Relaxed structures from a DFT study of Ni(cyclo[CCHCHCHCH])(CH2CHCH2) adsorbed on Al/Ni-terminated NiAl(110) precovered with 0.6 Ni(Cp) per nm²

They can include metastable forms and reference structures, such as a clean host or a free molecule. Learned potentials proposed many of the starting structures, and made any amorphous part.

A slab (Al56C13H14Ni58), relaxed in rev-vdW-DF2 with the first 56 atoms held:
141
Lattice="14.112 0 0 -4.704 11.6418 0 0 0 25" pbc="T T F"
Ni 0 0 6
Ni 7.056 0 6
Al 4.704 0.832 6
Al 11.76 0.832 6
Ni 2.352 1.663 6
Ni 9.408 1.663 6
Al 0 2.495 6
Al 7.056 2.495 6
Ni 4.704 3.326 6
Ni 11.76 3.326 6
Al 2.352 4.158 6
Al 9.408 4.158 6
Ni 0 4.989 6
Ni 7.056 4.989 6
Al -2.352 5.821 6
Al 4.704 5.821 6
Ni 2.352 6.652 6
Ni 9.408 6.652 6
Al 0 7.484 6
Al 7.056 7.484 6
Ni -2.352 8.316 6
Ni 4.704 8.316 6
Al 2.352 9.147 6
Al 9.408 9.147 6
Ni 0 9.979 6
Ni 7.056 9.979 6
Al -2.352 10.81 6
Al 4.704 10.81 6
Ni 3.528 0 8.037
Ni 10.584 0 8.037
Al 1.176 0.832 8.037
Al 8.232 0.832 8.037
Ni 5.88 1.663 8.037
Ni 12.936 1.663 8.037
Al 3.528 2.495 8.037
Al 10.584 2.495 8.037
Ni 1.176 3.326 8.037
Ni 8.232 3.326 8.037
Al -1.176 4.158 8.037
Al 5.88 4.158 8.037
Ni 3.528 4.989 8.037
Ni 10.584 4.989 8.037
Al 1.176 5.821 8.037
Al 8.232 5.821 8.037
Ni -1.176 6.652 8.037
Ni 5.88 6.652 8.037
Al 3.528 7.484 8.037
Al 10.584 7.484 8.037
Ni 1.176 8.316 8.037
Ni 8.232 8.316 8.037
Al -1.176 9.147 8.037
Al 5.88 9.147 8.037
Ni -3.528 9.979 8.037
Ni 3.528 9.979 8.037
Al 1.176 10.81 8.037
Al 8.232 10.81 8.037
Al -0.023 2.47 10.033
Ni 4.702 3.316 10.045
Ni 7.077 4.977 10.039
Al 4.732 5.833 10.029
Al 7.058 7.477 10.033
Ni 4.711 8.327 10.037
Ni 0.014 9.974 10.029
Ni 7.043 9.977 10.035
Al -2.344 10.814 10.046
Ni 2.335 11.631 10.035
Ni 9.393 11.633 10.028
Al 4.695 0.828 10.059
Al 11.743 0.832 10.056
Ni 2.36 1.671 10.064
Ni 9.403 1.679 10.068
Al 7.057 2.487 10.086
Ni 11.71 3.35 10.072
Al 2.372 4.154 10.101
Al 9.392 4.151 10.099
Ni 0.034 4.996 10.075
Al -2.319 5.838 10.07
Ni 9.417 6.632 10.092
Ni 2.361 6.65 10.055
Al 0.005 7.468 10.107
Ni -2.341 8.296 10.131
Al 2.363 9.148 10.06
Al 9.401 9.147 10.062
Al 4.699 10.818 10.067
Ni 3.526 0.022 11.991
Ni 10.581 0.011 11.998
Ni 5.826 1.636 11.989
Ni 12.884 1.618 11.991
Ni 1.097 3.214 11.972
Ni 10.64 5.049 12.013
Ni 3.688 5.075 11.985
Ni 5.913 6.675 11.976
Ni 1.232 8.317 11.984
Ni 8.166 8.298 11.957
Ni -3.506 10.012 11.961
Ni 3.533 9.978 11.999
Al 8.204 0.793 12.143
Ni 8.2 3.276 12.089
Al -1.126 4.075 12.079
Al 5.896 4.144 12.148
Al -1.137 9.182 12.137
Al 1.15 0.805 12.179
Al 10.568 2.505 12.234
Al 1.3 5.744 12.229
Al 8.199 5.782 12.188
Ni -1.077 6.566 12.157
Al 3.564 7.505 12.191
Al 10.508 7.573 12.182
Al 5.871 9.164 12.207
Al 1.169 10.8 12.216
Al 8.226 10.785 12.188
Al 3.507 2.536 12.272
Ni 2.383 4.155 13.792
C 10.85 5.689 13.925
Ni 9.563 4.267 14.029
C -1.784 5.609 13.976
H -1.294 4.669 14.277
C -1.26 6.889 14.403
C 10.549 7.054 14.362
H 7.304 2.586 14.639
H 9.55 7.409 14.616
H -0.233 7.094 14.697
C -2.363 7.732 14.689
C 8.331 2.811 14.926
H 8.991 1.939 14.985
H -2.296 8.749 15.075
H 3.42 1.923 15.336
C 2.985 2.918 15.406
C 3.708 4.153 15.444
H 4.788 4.265 15.378
H 0.779 2.5 15.517
C 1.591 3.223 15.516
C 1.456 4.64 15.633
C 2.766 5.216 15.581
H 3.004 6.276 15.642
C 8.597 3.935 15.742
H 0.527 5.183 15.781
H 7.799 4.659 15.939
C 9.932 4.279 16.033
H 10.697 3.498 16.101
H 10.158 5.21 16.554

A slab (Al56C13H14Ni58), relaxed in rev-vdW-DF2 with the first 56 atoms held:
141
Lattice="14.112 0 0 -4.704 11.6418 0 0 0 25" pbc="T T F"
Ni 0 0 6
Ni 7.056 0 6
Al 4.704 0.832 6
Al 11.76 0.832 6
Ni 2.352 1.663 6
Ni 9.408 1.663 6
Al 0 2.495 6
Al 7.056 2.495 6
Ni 4.704 3.326 6
Ni 11.76 3.326 6
Al 2.352 4.158 6
Al 9.408 4.158 6
Ni 0 4.989 6
Ni 7.056 4.989 6
Al -2.352 5.821 6
Al 4.704 5.821 6
Ni 2.352 6.652 6
Ni 9.408 6.652 6
Al 0 7.484 6
Al 7.056 7.484 6
Ni -2.352 8.316 6
Ni 4.704 8.316 6
Al 2.352 9.147 6
Al 9.408 9.147 6
Ni 0 9.979 6
Ni 7.056 9.979 6
Al -2.352 10.81 6
Al 4.704 10.81 6
Ni 3.528 0 8.037
Ni 10.584 0 8.037
Al 1.176 0.832 8.037
Al 8.232 0.832 8.037
Ni 5.88 1.663 8.037
Ni 12.936 1.663 8.037
Al 3.528 2.495 8.037
Al 10.584 2.495 8.037
Ni 1.176 3.326 8.037
Ni 8.232 3.326 8.037
Al -1.176 4.158 8.037
Al 5.88 4.158 8.037
Ni 3.528 4.989 8.037
Ni 10.584 4.989 8.037
Al 1.176 5.821 8.037
Al 8.232 5.821 8.037
Ni -1.176 6.652 8.037
Ni 5.88 6.652 8.037
Al 3.528 7.484 8.037
Al 10.584 7.484 8.037
Ni 1.176 8.316 8.037
Ni 8.232 8.316 8.037
Al -1.176 9.147 8.037
Al 5.88 9.147 8.037
Ni -3.528 9.979 8.037
Ni 3.528 9.979 8.037
Al 1.176 10.81 8.037
Al 8.232 10.81 8.037
Al -0.022 2.469 10.034
Ni 4.701 3.315 10.046
Ni 7.078 4.978 10.039
Al 4.732 5.833 10.028
Al 7.059 7.477 10.034
Ni 4.712 8.327 10.037
Ni 0.013 9.974 10.03
Ni 7.043 9.977 10.036
Al -2.344 10.814 10.047
Ni 2.335 11.63 10.034
Ni 9.394 11.632 10.029
Al 4.694 0.828 10.059
Al 11.743 0.832 10.055
Ni 2.36 1.67 10.064
Ni 9.403 1.678 10.067
Al 7.056 2.487 10.085
Ni 11.71 3.35 10.073
Al 2.372 4.153 10.101
Al 9.392 4.15 10.098
Ni 0.033 4.995 10.074
Al -2.318 5.838 10.072
Ni 2.361 6.65 10.055
Ni 9.418 6.633 10.092
Al 0.005 7.468 10.107
Ni -2.342 8.296 10.13
Al 2.363 9.148 10.06
Al 9.402 9.147 10.062
Al 4.7 10.818 10.067
Ni 3.527 0.024 11.993
Ni 10.581 0.011 11.997
Ni 5.826 1.636 11.988
Ni 12.884 1.618 11.991
Ni 1.099 3.212 11.975
Ni 10.635 5.048 12.011
Ni 3.687 5.075 11.982
Ni 5.913 6.676 11.976
Ni 1.232 8.317 11.984
Ni 8.167 8.298 11.958
Ni -3.506 10.011 11.962
Ni 3.533 9.979 11.999
Al 8.204 0.794 12.142
Ni 8.198 3.276 12.086
Al -1.125 4.073 12.079
Al 5.897 4.146 12.144
Al -1.137 9.182 12.138
Al 1.151 0.805 12.182
Al 10.567 2.503 12.232
Al 1.302 5.744 12.225
Al 8.198 5.784 12.189
Ni -1.07 6.562 12.161
Al 3.565 7.507 12.187
Al 10.51 7.572 12.186
Al 5.871 9.164 12.207
Al 1.17 10.8 12.216
Al 8.226 10.785 12.189
Al 3.507 2.538 12.277
Ni 2.379 4.163 13.793
C 10.844 5.683 13.923
Ni 9.546 4.274 14.027
C -1.792 5.576 13.966
H -1.321 4.624 14.257
C -1.242 6.84 14.405
C 10.57 7.051 14.367
H 7.272 2.608 14.628
H 9.579 7.424 14.629
H -0.212 7.014 14.71
C -2.327 7.702 14.697
C 8.3 2.825 14.919
H 8.953 1.949 14.98
H -2.24 8.715 15.091
H 4.297 2.63 15.344
H 4.496 5.337 15.341
C 3.471 3.335 15.413
C 3.578 4.761 15.428
C 2.086 2.996 15.537
H 1.674 1.99 15.557
C 1.341 4.21 15.639
C 2.263 5.303 15.571
H 2.018 6.36 15.642
C 8.571 3.947 15.736
H 0.267 4.287 15.781
H 7.777 4.676 15.931
C 9.908 4.28 16.032
H 10.666 3.492 16.102
H 10.141 5.208 16.555

A slab (Al56C13H14Ni58), relaxed in rev-vdW-DF2 with the first 56 atoms held:
141
Lattice="14.112 0 0 -4.704 11.6418 0 0 0 25" pbc="T T F"
Ni 0 0 6
Ni 7.056 0 6
Al 4.704 0.832 6
Al 11.76 0.832 6
Ni 2.352 1.663 6
Ni 9.408 1.663 6
Al 0 2.495 6
Al 7.056 2.495 6
Ni 4.704 3.326 6
Ni 11.76 3.326 6
Al 2.352 4.158 6
Al 9.408 4.158 6
Ni 0 4.989 6
Ni 7.056 4.989 6
Al -2.352 5.821 6
Al 4.704 5.821 6
Ni 2.352 6.652 6
Ni 9.408 6.652 6
Al 0 7.484 6
Al 7.056 7.484 6
Ni -2.352 8.316 6
Ni 4.704 8.316 6
Al 2.352 9.147 6
Al 9.408 9.147 6
Ni 0 9.979 6
Ni 7.056 9.979 6
Al -2.352 10.81 6
Al 4.704 10.81 6
Ni 3.528 0 8.037
Ni 10.584 0 8.037
Al 1.176 0.832 8.037
Al 8.232 0.832 8.037
Ni 5.88 1.663 8.037
Ni 12.936 1.663 8.037
Al 3.528 2.495 8.037
Al 10.584 2.495 8.037
Ni 1.176 3.326 8.037
Ni 8.232 3.326 8.037
Al -1.176 4.158 8.037
Al 5.88 4.158 8.037
Ni 3.528 4.989 8.037
Ni 10.584 4.989 8.037
Al 1.176 5.821 8.037
Al 8.232 5.821 8.037
Ni -1.176 6.652 8.037
Ni 5.88 6.652 8.037
Al 3.528 7.484 8.037
Al 10.584 7.484 8.037
Ni 1.176 8.316 8.037
Ni 8.232 8.316 8.037
Al -1.176 9.147 8.037
Al 5.88 9.147 8.037
Ni -3.528 9.979 8.037
Ni 3.528 9.979 8.037
Al 1.176 10.81 8.037
Al 8.232 10.81 8.037
Ni 9.41 1.664 10.023
Al 0.021 2.5 10.042
Ni 4.715 3.329 10.032
Ni 11.766 3.336 10.035
Ni 0 4.99 10.039
Ni 7.037 4.979 10.031
Al -2.35 5.816 10.05
Ni 9.391 6.639 10.043
Al -0.024 7.484 10.041
Ni 4.695 8.3 10.05
Al 4.721 10.81 10.012
Al 4.713 0.822 10.091
Al 11.772 0.847 10.053
Ni 2.371 1.656 10.052
Al 7.06 2.49 10.064
Al 9.402 4.146 10.054
Al 2.356 4.159 10.066
Al 4.691 5.817 10.056
Ni 2.353 6.665 10.062
Al 7.063 7.479 10.103
Ni -2.375 8.36 10.075
Al 2.345 9.143 10.124
Al 9.385 9.127 10.054
Ni -0.002 9.985 10.096
Ni 7.088 9.972 10.106
Al -2.339 10.827 10.108
Ni -4.69 11.631 10.097
Ni 2.349 11.627 10.058
Ni 10.572 0.009 11.943
Ni 5.919 1.657 11.994
Ni 12.976 1.72 11.956
Ni 1.177 3.326 11.995
Ni 8.24 3.311 11.995
Ni 10.579 4.947 11.975
Ni 3.524 5.013 11.992
Ni -1.189 6.638 11.991
Ni 5.823 6.617 11.982
Ni 1.023 8.234 12.022
Ni -3.627 9.927 12.007
Ni 3.676 10.069 11.984
Ni 3.614 0.027 12.097
Al 8.204 5.76 12.139
Al 10.616 7.381 12.09
Ni 8.315 8.247 12.127
Al 5.899 9.118 12.138
Al 1.238 0.858 12.178
Al 8.251 0.853 12.191
Al 3.554 2.536 12.152
Al 10.6 2.479 12.181
Al 5.877 4.142 12.209
Al -1.176 4.169 12.204
Al 1.166 5.797 12.186
Al -1.23 9.166 12.233
Al 8.177 10.912 12.203
Al 3.493 7.523 12.253
Al 1.262 10.745 12.273
Ni 2.416 9.112 13.798
C 9.735 9.991 13.899
Ni -2.605 10.784 13.989
C 9.307 8.583 14.055
H 10.045 7.811 14.315
C 8.591 10.767 14.384
H 13.333 0.195 14.595
H 4.25 0.934 14.625
C 7.994 8.562 14.657
C 7.597 9.882 14.893
H -0.24 10.781 14.936
C -0.925 11.629 14.891
H 7.46 7.664 14.961
H 4.59 7.796 15.204
C 3.671 8.362 15.342
H 2.107 6.748 15.43
H 6.66 10.191 15.353
H 4.37 10.501 15.385
C 2.358 7.806 15.468
C 3.558 9.782 15.452
C 1.44 8.88 15.661
C 2.183 10.104 15.657
C -2.075 11.63 15.72
H 0.367 8.772 15.803
H 1.785 11.104 15.811
H 2.118 0.933 15.932
H -2.143 9.481 16.043
C -2.717 10.413 16.005
H -3.676 10.4 16.524

A slab (Al56C13H14Ni58), relaxed in rev-vdW-DF2 with the first 56 atoms held:
141
Lattice="14.112 0 0 -4.704 11.6418 0 0 0 25" pbc="T T F"
Ni 0 0 6
Ni 7.056 0 6
Al 4.704 0.832 6
Al 11.76 0.832 6
Ni 2.352 1.663 6
Ni 9.408 1.663 6
Al 0 2.495 6
Al 7.056 2.495 6
Ni 4.704 3.326 6
Ni 11.76 3.326 6
Al 2.352 4.158 6
Al 9.408 4.158 6
Ni 0 4.989 6
Ni 7.056 4.989 6
Al -2.352 5.821 6
Al 4.704 5.821 6
Ni 2.352 6.652 6
Ni 9.408 6.652 6
Al 0 7.484 6
Al 7.056 7.484 6
Ni -2.352 8.316 6
Ni 4.704 8.316 6
Al 2.352 9.147 6
Al 9.408 9.147 6
Ni 0 9.979 6
Ni 7.056 9.979 6
Al -2.352 10.81 6
Al 4.704 10.81 6
Ni 3.528 0 8.037
Ni 10.584 0 8.037
Al 1.176 0.832 8.037
Al 8.232 0.832 8.037
Ni 5.88 1.663 8.037
Ni 12.936 1.663 8.037
Al 3.528 2.495 8.037
Al 10.584 2.495 8.037
Ni 1.176 3.326 8.037
Ni 8.232 3.326 8.037
Al -1.176 4.158 8.037
Al 5.88 4.158 8.037
Ni 3.528 4.989 8.037
Ni 10.584 4.989 8.037
Al 1.176 5.821 8.037
Al 8.232 5.821 8.037
Ni -1.176 6.652 8.037
Ni 5.88 6.652 8.037
Al 3.528 7.484 8.037
Al 10.584 7.484 8.037
Ni 1.176 8.316 8.037
Ni 8.232 8.316 8.037
Al -1.176 9.147 8.037
Al 5.88 9.147 8.037
Ni -3.528 9.979 8.037
Ni 3.528 9.979 8.037
Al 1.176 10.81 8.037
Al 8.232 10.81 8.037
Ni 9.431 1.675 10.043
Al 0.021 2.504 10.038
Ni 4.715 3.315 10.046
Al 2.357 4.146 10.043
Ni -0.008 4.991 10.009
Ni 7.069 4.995 10.04
Ni 7.072 10 10.043
Al 4.688 10.803 10.047
Ni 9.389 11.63 10.048
Al 4.696 0.829 10.077
Al 11.768 0.842 10.087
Ni 2.38 1.636 10.065
Al 7.067 2.505 10.059
Ni 11.755 3.324 10.063
Al 9.417 4.16 10.068
Al 4.712 5.809 10.059
Al 11.752 5.821 10.06
Ni 2.355 6.66 10.089
Ni 9.413 6.66 10.053
Al -0.008 7.485 10.078
Al 7.059 7.492 10.053
Ni -2.365 8.322 10.054
Ni 4.67 8.318 10.103
Al 2.34 9.139 10.098
Al 9.395 9.146 10.051
Ni 0 9.958 10.068
Al -2.353 10.805 10.083
Ni 2.333 11.631 10.066
Ni 5.91 1.696 11.99
Ni 13.022 1.739 11.981
Ni 1.204 3.328 11.986
Ni 8.263 3.349 11.996
Ni 3.522 4.961 11.97
Ni 10.587 4.975 11.998
Ni -1.22 6.643 11.985
Ni 5.911 6.643 11.971
Ni 8.241 8.334 11.991
Ni -3.625 9.972 11.976
Ni 5.823 11.612 11.965
Ni 3.502 0.026 12.059
Al 1.164 0.839 12.126
Al 8.242 0.878 12.108
Al 1.15 5.77 12.113
Ni 1.151 8.274 12.059
Al 5.925 9.143 12.113
Ni 3.547 9.982 12.057
Al 1.133 10.859 12.121
Al 3.543 2.504 12.188
Al -1.161 4.178 12.18
Al 5.892 4.168 12.193
Al 8.245 5.832 12.202
Al 3.573 7.403 12.241
Al 10.57 7.479 12.218
Al -1.262 9.164 12.197
Al 10.611 2.474 12.298
Al 8.19 10.863 12.32
Ni 11.747 0.875 13.831
C 1.503 9.544 13.907
C 1.516 8.11 14.139
C 2.902 9.988 14.081
Ni -0.176 10.519 14.102
H 3.149 10.992 14.431
H 0.637 7.548 14.456
C 2.87 7.698 14.483
C 3.688 8.843 14.457
H 4.738 8.867 14.749
H -2.823 11.335 14.705
H 3.154 6.727 14.887
C -1.795 11.401 15.061
H 3.292 0.772 15.22
C 12.957 1.281 15.513
H -0.114 1.592 15.473
C 11.824 2.152 15.508
H 11.852 3.239 15.472
C 10.644 1.344 15.568
H 9.621 1.712 15.589
H 8.391 10.678 15.627
C 6.347 11.617 15.611
C 7.777 11.575 15.582
H 5.684 10.759 15.677
C -1.258 10.319 15.794
H -1.827 9.386 15.867
C 0.107 10.323 16.126
H 0.631 11.271 16.297
H 0.577 9.438 16.554
